Relaxed structures: Pm-3m SrHg(110) on Pmc21 AlGaN2(100) [wurtzite (11-20)]

4 cells of SrHg(110) on 3 of AlGaN2(100), with [1-10] along [010]; the film is strained by −2.7% and −3.4% in the plane and +2.2% along its normal. The learned potential PET-MAD placed the film on the substrate, for up to three pairs of terminations. DFT then relaxed up to 6 Å on each side of the interface, with the rest of the substrate held and the rest of the film rigid, and the same atoms of each slab alone.

The strained slab of Pm-3m SrHg(110) alone (20 Hg and 20 Sr atoms), relaxed in r2SCAN+rVV10:
40
Lattice="0 5.4351 0 -15.2632 0 0 0 0 25.6" pbc="T T F"
Sr -12.416 2.72 7.037
Sr -8.6 2.721 7.036
Sr -4.784 2.721 7.039
Sr -0.969 2.721 7.036
Hg -14.323 0.003 7.38
Hg -10.507 0.003 7.38
Hg -6.693 0.004 7.38
Hg -2.876 0.004 7.38
Hg -14.322 2.72 9.857
Hg -10.507 2.72 9.857
Hg -6.692 2.72 9.858
Hg -2.874 2.72 9.858
Sr -12.415 0.002 10.041
Sr -8.599 0.002 10.042
Sr -4.783 0.002 10.041
Sr -0.967 0.002 10.041
Hg -14.323 0.001 12.814
Hg -10.507 0.001 12.814
Hg -6.691 0.001 12.814
Hg -2.875 0.001 12.814
Sr -12.415 2.718 12.814
Sr -8.599 2.718 12.814
Sr -4.783 2.718 12.814
Sr -0.967 2.718 12.814
Sr -12.416 5.434 15.603
Sr -8.601 5.434 15.603
Sr -4.785 5.434 15.603
Sr -0.969 5.434 15.603
Hg -14.321 2.722 15.748
Hg -10.505 2.722 15.748
Hg -6.69 2.722 15.748
Hg -2.874 2.722 15.748
Hg -14.329 5.434 18.32
Hg -10.514 5.434 18.32
Hg -6.698 5.434 18.32
Hg -2.882 5.434 18.32
Sr -12.417 2.717 18.575
Sr -8.601 2.717 18.575
Sr -4.785 2.717 18.575
Sr -0.97 2.717 18.575

The interface (36 Al, 36 Ga, 20 Hg, 72 N and 20 Sr atoms), relaxed in r2SCAN+rVV10:
184
Lattice="0 5.4351 0 -15.2632 0 0 0 0 44.8" pbc="T T F"
N -14.648 0.947 6.87
N -9.56 0.947 6.87
N -4.472 0.947 6.87
N -12.105 4.485 6.871
N -7.017 4.485 6.871
N -1.93 4.485 6.871
Ga -12.839 0.736 7.05
Ga -7.752 0.736 7.05
Ga -2.664 0.736 7.05
Ga -10.296 4.695 7.05
Ga -5.208 4.695 7.05
Ga -0.12 4.695 7.05
Al -15.259 1.836 8.378
N -12.06 1.845 8.403
Al -10.171 1.836 8.378
N -6.972 1.845 8.403
Al -5.084 1.836 8.378
N -1.884 1.845 8.403
N -14.607 3.588 8.404
Al -12.718 3.597 8.377
N -9.519 3.588 8.404
Al -7.631 3.597 8.377
N -4.431 3.588 8.404
Al -2.543 3.597 8.377
Ga -12.723 0.906 10.004
Ga -7.635 0.906 10.004
Ga -2.547 0.906 10.004
N -14.685 0.953 9.98
N -9.597 0.953 9.98
N -4.509 0.953 9.98
N -12.142 4.481 9.979
Ga -10.18 4.528 10.004
N -7.054 4.481 9.979
Ga -5.092 4.528 10.004
N -1.966 4.481 9.979
Ga -0.004 4.528 10.004
N -12.069 1.85 11.553
Al -10.177 1.818 11.555
N -6.981 1.85 11.553
Al -5.09 1.818 11.555
N -1.894 1.85 11.553
Al -0.002 1.818 11.555
N -14.614 3.585 11.554
Al -12.722 3.617 11.555
N -9.526 3.585 11.554
Al -7.634 3.617 11.555
N -4.438 3.585 11.554
Al -2.546 3.617 11.555
N -14.683 0.944 13.123
Ga -12.722 0.915 13.123
N -9.595 0.944 13.123
Ga -7.634 0.915 13.123
N -4.507 0.944 13.123
Ga -2.546 0.915 13.123
N -12.139 4.491 13.123
Ga -10.178 4.52 13.123
N -7.051 4.491 13.123
Ga -5.09 4.52 13.123
N -1.963 4.491 13.123
Ga -0.002 4.52 13.123
Al -10.176 1.816 14.693
Al -5.088 1.816 14.693
Al 0 1.816 14.693
N -12.064 1.854 14.693
N -6.976 1.854 14.693
N -1.889 1.854 14.693
N -14.608 3.581 14.693
Al -12.72 3.619 14.693
N -9.52 3.581 14.693
Al -7.632 3.619 14.693
N -4.433 3.581 14.693
Al -2.544 3.619 14.693
N -14.683 0.944 16.264
Ga -12.722 0.915 16.264
N -9.595 0.944 16.264
Ga -7.634 0.915 16.264
N -4.507 0.944 16.264
Ga -2.546 0.915 16.264
N -12.139 4.491 16.264
Ga -10.178 4.52 16.264
N -7.051 4.491 16.264
Ga -5.09 4.52 16.264
N -1.963 4.491 16.264
Ga -0.002 4.52 16.264
Al -10.176 1.816 17.835
Al -5.088 1.816 17.835
Al 0 1.816 17.835
N -12.064 1.854 17.835
N -6.976 1.854 17.835
N -1.889 1.854 17.835
N -14.608 3.581 17.835
Al -12.72 3.619 17.835
N -9.52 3.581 17.835
Al -7.632 3.619 17.835
N -4.433 3.581 17.835
Al -2.544 3.619 17.835
N -14.676 0.937 19.401
Ga -12.717 0.909 19.408
Ga -7.635 0.916 19.399
N -4.501 0.948 19.408
Ga -2.544 0.905 19.402
N -9.592 0.952 19.408
N -12.132 4.487 19.408
Ga -10.175 4.53 19.402
N -7.044 4.498 19.4
Ga -5.085 4.526 19.408
N -1.961 4.483 19.407
Ga -0.003 4.518 19.399
Al -15.258 1.819 20.96
N -12.071 1.828 20.986
Al -10.179 1.843 20.973
N -6.978 1.846 20.961
Al -5.087 1.836 20.972
N -1.888 1.82 20.978
N -14.61 3.588 20.961
Al -12.72 3.599 20.971
N -9.519 3.614 20.979
Al -7.626 3.615 20.957
N -4.439 3.607 20.986
Al -2.547 3.59 20.971
Ga -7.634 0.892 22.538
Ga -0.003 4.542 22.539
Ga -2.551 0.847 22.551
Ga -12.703 0.866 22.589
N -14.668 0.954 22.558
N -9.581 1.002 22.555
N -4.501 0.989 22.567
N -12.132 4.446 22.566
N -1.95 4.432 22.554
N -7.035 4.48 22.555
Ga -10.183 4.587 22.551
Ga -5.069 4.568 22.59
Al -7.737 3.446 23.949
Al -5.148 2.015 24.043
Al -0.102 1.982 23.962
Al -12.782 3.418 24.038
N -12.001 1.744 24.132
N -1.898 1.699 24.131
N -6.974 1.808 24.073
Al -10.179 1.998 24.074
Al -2.547 3.432 24.067
N -14.607 3.625 24.073
N -9.529 3.734 24.132
N -4.368 3.693 24.135
Sr -3.241 0.254 26.17
Sr -7.086 0.376 26.214
Sr -14.721 5.039 26.222
Sr -10.867 5.157 26.171
Hg -12.792 2.449 26.76
Hg -9.218 2.518 26.817
Hg -1.586 2.888 26.814
Hg -5.153 2.958 26.771
Hg -12.827 5.407 29.18
Hg -9.073 5.386 29.169
Hg -5.192 5.405 29.169
Hg -1.44 5.426 29.183
Sr -14.769 2.617 29.341
Sr -7.138 2.759 29.348
Sr -10.962 2.669 29.459
Sr -3.329 2.706 29.462
Hg -12.868 2.687 32.15
Hg -9.053 2.687 32.15
Hg -5.237 2.687 32.15
Hg -1.421 2.687 32.15
Sr -14.776 5.404 32.15
Sr -10.96 5.404 32.15
Sr -7.145 5.404 32.15
Sr -3.329 5.404 32.15
Sr -14.778 2.685 34.939
Sr -10.962 2.685 34.939
Sr -7.146 2.685 34.939
Sr -3.33 2.685 34.939
Hg -12.867 5.408 35.084
Hg -9.051 5.408 35.084
Hg -5.235 5.408 35.084
Hg -1.419 5.408 35.084
Hg -12.875 2.685 37.656
Hg -9.059 2.685 37.656
Hg -5.243 2.685 37.656
Hg -1.427 2.685 37.656
Sr -14.778 5.403 37.911
Sr -10.963 5.403 37.911
Sr -7.147 5.403 37.911
Sr -3.331 5.403 37.911
